Relaxed structures: Fm-3m Na2S(110) on Fd-3m Ge(110)

3 cells of Na2S(110) on 4 of Ge(110), with [1-1-2] along [1-10]; the film is strained by +0.9% and +0.9% in the plane and −0.5% along its normal. The learned potential PET-MAD placed the film on the substrate, for up to three pairs of terminations. DFT then relaxed up to 6 Å on each side of the interface, with the rest of the substrate held and the rest of the film rigid, and the same atoms of each slab alone.

The interface (88 Ge, 8 H, 48 Na and 24 S atoms), relaxed in r2SCAN+rVV10:
168
Lattice="8.0016 0 0 0 11.316 0 0 0 53.76" pbc="T T F"
H 0.011 1.942 7.233
H 4.012 1.942 7.233
H 2.002 5.136 7.229
H 6.002 5.136 7.229
H 0.011 7.6 7.233
H 4.012 7.6 7.233
H 2.002 10.794 7.229
H 6.002 10.794 7.229
Ge 0.004 2.852 8.475
Ge 4.005 2.852 8.475
Ge 2.004 4.229 8.475
Ge 6.005 4.229 8.475
Ge 0.004 8.509 8.475
Ge 4.005 8.509 8.475
Ge 2.004 9.887 8.475
Ge 6.005 9.887 8.475
Ge 2.004 0.001 10.446
Ge 6.005 0.001 10.446
Ge 0.004 1.418 10.446
Ge 4.005 1.418 10.446
Ge 2.004 5.659 10.446
Ge 6.005 5.659 10.446
Ge 0.004 7.076 10.446
Ge 4.005 7.076 10.446
Ge 0.002 2.829 12.449
Ge 4.003 2.829 12.449
Ge 2.003 4.246 12.448
Ge 6.004 4.246 12.448
Ge 0.002 8.487 12.449
Ge 4.003 8.487 12.449
Ge 2.003 9.904 12.448
Ge 6.004 9.904 12.448
Ge 2 0 14.449
Ge 6.001 0 14.449
Ge 0 1.414 14.449
Ge 4.001 1.414 14.449
Ge 2 5.658 14.449
Ge 6.001 5.658 14.449
Ge 0 7.073 14.449
Ge 4.001 7.073 14.449
Ge 0 2.829 16.45
Ge 4.001 2.829 16.45
Ge 2 4.244 16.45
Ge 6.001 4.244 16.45
Ge 0 8.487 16.45
Ge 4.001 8.487 16.45
Ge 2 9.902 16.45
Ge 6.001 9.902 16.45
Ge 2 0 18.45
Ge 6.001 0 18.45
Ge 0 1.414 18.45
Ge 4.001 1.414 18.45
Ge 2 5.658 18.45
Ge 6.001 5.658 18.45
Ge 0 7.073 18.45
Ge 4.001 7.073 18.45
Ge 0 2.829 20.45
Ge 4.001 2.829 20.45
Ge 2 4.244 20.45
Ge 6.001 4.244 20.45
Ge 0 8.487 20.45
Ge 4.001 8.487 20.45
Ge 2 9.902 20.45
Ge 6.001 9.902 20.45
Ge 2 0 22.451
Ge 6.001 0 22.451
Ge 0 1.414 22.451
Ge 4.001 1.414 22.451
Ge 2 5.658 22.451
Ge 6.001 5.658 22.451
Ge 0 7.073 22.451
Ge 4.001 7.073 22.451
Ge 4.009 2.801 24.447
Ge 1.983 4.177 24.407
Ge 5.995 4.223 24.445
Ge 4.013 8.529 24.449
Ge 7.996 8.505 24.431
Ge 1.988 9.918 24.445
Ge 7.968 2.765 24.529
Ge 6.012 9.946 24.495
Ge 1.989 5.779 26.291
Ge 3.94 1.399 26.445
Ge 6.046 5.594 26.449
Ge 4.065 7.035 26.393
Ge 7.936 7.13 26.425
Ge 1.995 11.226 26.51
Ge 0.001 1.359 26.618
Ge 5.945 11.273 26.614
Ge 2.251 4.048 27.896
Ge 0.054 3.179 28.438
Ge 3.75 8.381 28.426
Ge 4.149 2.704 28.543
Ge 5.995 9.632 28.54
Ge 5.953 4.525 28.65
Ge 0.069 8.247 28.594
Ge 1.851 9.946 28.583
Na 0.669 5.865 30.263
S 3.38 7.035 30.479
Na 6.065 7.283 30.492
Na 0.701 0.199 30.631
Na 5.911 2.064 30.681
S 6.053 10.627 30.695
S 0.57 2.903 30.779
Na 3.303 4.141 30.816
Na 3.471 9.854 30.916
Na 7.279 4.034 32.937
S 7.356 6.787 32.938
Na 1.948 7.795 32.853
Na 7.348 9.571 32.904
Na 4.65 0.304 33.046
Na 2.008 2.067 32.995
S 4.628 3.102 32.999
Na 4.716 5.946 32.986
S 1.994 10.617 33.041
Na 0.655 0.239 35.237
Na 5.992 2.123 35.237
S 0.656 3.067 35.237
Na 3.322 4.011 35.237
Na 0.658 5.895 35.237
S 3.324 6.839 35.237
Na 5.99 7.783 35.237
Na 3.325 9.667 35.237
S 5.991 10.611 35.237
Na 4.656 0.239 37.515
Na 1.992 2.123 37.515
S 4.657 3.067 37.515
Na 7.323 4.011 37.515
Na 4.659 5.895 37.515
S 7.324 6.839 37.515
Na 1.989 7.783 37.515
Na 7.326 9.667 37.515
S 1.99 10.611 37.515
Na 0.655 0.239 39.794
Na 5.992 2.123 39.794
S 0.656 3.067 39.793
Na 3.322 4.011 39.794
Na 0.658 5.895 39.794
S 3.324 6.839 39.793
Na 5.99 7.783 39.794
Na 3.325 9.667 39.794
S 5.991 10.611 39.793
Na 4.656 0.239 42.072
Na 1.992 2.123 42.072
S 4.657 3.067 42.072
Na 7.323 4.011 42.072
Na 4.659 5.895 42.072
S 7.324 6.839 42.072
Na 1.989 7.783 42.072
Na 7.326 9.667 42.072
S 1.99 10.611 42.072
Na 0.657 0.238 44.331
Na 5.989 2.125 44.332
Na 3.324 4.01 44.331
Na 0.654 5.897 44.332
Na 5.991 7.782 44.331
Na 3.321 9.669 44.332
S 0.656 3.067 44.411
S 3.324 6.839 44.411
S 5.991 10.611 44.411
S 4.66 3.069 46.546
S 7.327 6.841 46.546
S 1.992 10.613 46.546
Na 4.545 0.323 46.576
Na 2.111 2.039 46.569
Na 7.212 4.095 46.576
Na 4.779 5.811 46.569
Na 1.877 7.867 46.576
Na 7.446 9.583 46.569

The strained slab of Fm-3m Na2S(110) alone (48 Na and 24 S atoms), relaxed in r2SCAN+rVV10:
72
Lattice="8.0016 0 0 0 11.316 0 0 0 30.24" pbc="T T F"
Na 0.531 0.305 7.198
Na 6.1 2.021 7.205
S 0.646 3.051 7.229
Na 3.199 4.077 7.198
Na 0.765 5.793 7.205
S 3.313 6.823 7.229
Na 5.866 7.849 7.198
Na 3.432 9.565 7.205
S 5.98 10.595 7.229
Na 4.645 0.221 9.443
Na 1.976 2.108 9.443
S 4.645 3.05 9.365
Na 7.312 3.993 9.443
Na 4.644 5.88 9.443
S 7.312 6.822 9.365
Na 1.978 7.765 9.443
Na 7.311 9.652 9.443
S 1.978 10.594 9.365
Na 0.642 0.221 11.703
Na 5.979 2.105 11.703
S 0.643 3.049 11.703
Na 3.31 3.993 11.703
Na 0.645 5.877 11.703
S 3.311 6.821 11.703
Na 5.977 7.765 11.703
Na 3.312 9.649 11.703
S 5.978 10.593 11.703
Na 4.643 0.221 13.981
Na 1.979 2.105 13.981
S 4.644 3.049 13.981
Na 7.31 3.993 13.981
Na 4.646 5.877 13.981
S 7.311 6.821 13.981
Na 1.976 7.765 13.981
Na 7.313 9.649 13.981
S 1.977 10.593 13.981
Na 0.642 0.221 16.26
Na 5.979 2.105 16.259
S 0.643 3.049 16.259
Na 3.31 3.993 16.26
Na 0.645 5.877 16.259
S 3.311 6.821 16.259
Na 5.977 7.765 16.26
Na 3.312 9.649 16.259
S 5.978 10.593 16.259
Na 4.643 0.221 18.538
Na 1.979 2.105 18.538
S 4.644 3.049 18.537
Na 7.31 3.993 18.538
Na 4.646 5.877 18.538
S 7.311 6.821 18.537
Na 1.976 7.765 18.538
Na 7.313 9.649 18.538
S 1.977 10.593 18.537
Na 0.644 0.22 20.796
Na 5.976 2.107 20.797
Na 3.311 3.992 20.796
Na 0.641 5.879 20.797
Na 5.978 7.764 20.796
Na 3.309 9.651 20.797
S 0.644 3.05 20.877
S 3.311 6.822 20.877
S 5.978 10.594 20.877
Na 4.532 0.305 23.042
Na 2.099 2.021 23.035
S 4.647 3.052 23.012
Na 7.199 4.077 23.042
Na 4.766 5.793 23.035
S 7.314 6.824 23.012
Na 1.865 7.849 23.042
Na 7.433 9.565 23.035
S 1.979 10.596 23.012
